Relaxed crystal structures

La3O4I (P4/mmm), relaxed in r2SCAN+rVV10:
{"group": "P4/mmm", "cell": {"a": 4.13, "c": 9.677}, "sites": [["La", "1a", 0, 0, 0], ["La", "2h", 0.5, 0.5, 0.2565], ["O", "4i", 0, 0.5, 0.152], ["I", "1b", 0, 0, 0.5]]}

LaAu3I6 (R-3), relaxed in r2SCAN+rVV10:
{"group": "R-3", "cell": {"a": 13.502, "c": 7.381}, "sites": [["La", "3a", 0, 0, 0], ["Au", "9d", 0.5, 0, 0.5], ["I", "18f", 0.1683, 0.1939, 0.277]]}

CsLa3O5 (R3m), relaxed in r2SCAN+rVV10:
{"group": "R3m", "cell": {"a": 3.865, "c": 38.993}, "sites": [["Cs", "3a", 0, 0, 0.2764], ["La", "3a", 0, 0, 0.6931], ["La", "3a", 0, 0, 0.4417], ["La", "3a", 0, 0, 0.8535], ["O", "3a", 0, 0, -0.0064], ["O", "3a", 0, 0, 0.3823], ["O", "3a", 0, 0, 0.7628], ["O", "3a", 0, 0, 0.1546], ["O", "3a", 0, 0, 0.545]]}

CsLa3O5 (R3m), relaxed in r2SCAN:
{"group": "R3m", "cell": {"a": 3.875, "c": 39.409}, "sites": [["Cs", "3a", 0, 0, 0.2764], ["La", "3a", 0, 0, 0.6929], ["La", "3a", 0, 0, 0.441], ["La", "3a", 0, 0, 0.8527], ["O", "3a", 0, 0, -0.0065], ["O", "3a", 0, 0, 0.3819], ["O", "3a", 0, 0, 0.7622], ["O", "3a", 0, 0, 0.154], ["O", "3a", 0, 0, 0.544]]}

Cs2LaIO6 (R-3m), relaxed in r2SCAN+rVV10:
{"group": "R-3m", "cell": {"a": 6.431, "c": 30.58}, "sites": [["Cs", "6c", 0, 0, 0.132], ["Cs", "6c", 0, 0, 0.2687], ["La", "6c", 0, 0, 0.3976], ["I", "3a", 0, 0, 0], ["I", "3b", 0, 0, 0.5], ["O", "18h", 0.1394, -0.1394, 0.0352], ["O", "18h", 0.4683, -0.4683, 0.129]]}

Cs2LaIO6 (P63mc), relaxed in r2SCAN+rVV10:
{"group": "P6_3mc", "cell": {"a": 6.376, "c": 10.501}, "sites": [["Cs", "2a", 0, 0, 0.49], ["Cs", "2b", "1/3", "2/3", 0.7589], ["La", "2b", "1/3", "2/3", 0.1002], ["I", "2b", "1/3", "2/3", 0.3977], ["O", "6c", 0.1974, -0.1974, 0.2889], ["O", "6c", 0.4744, -0.4744, 0.5018]]}
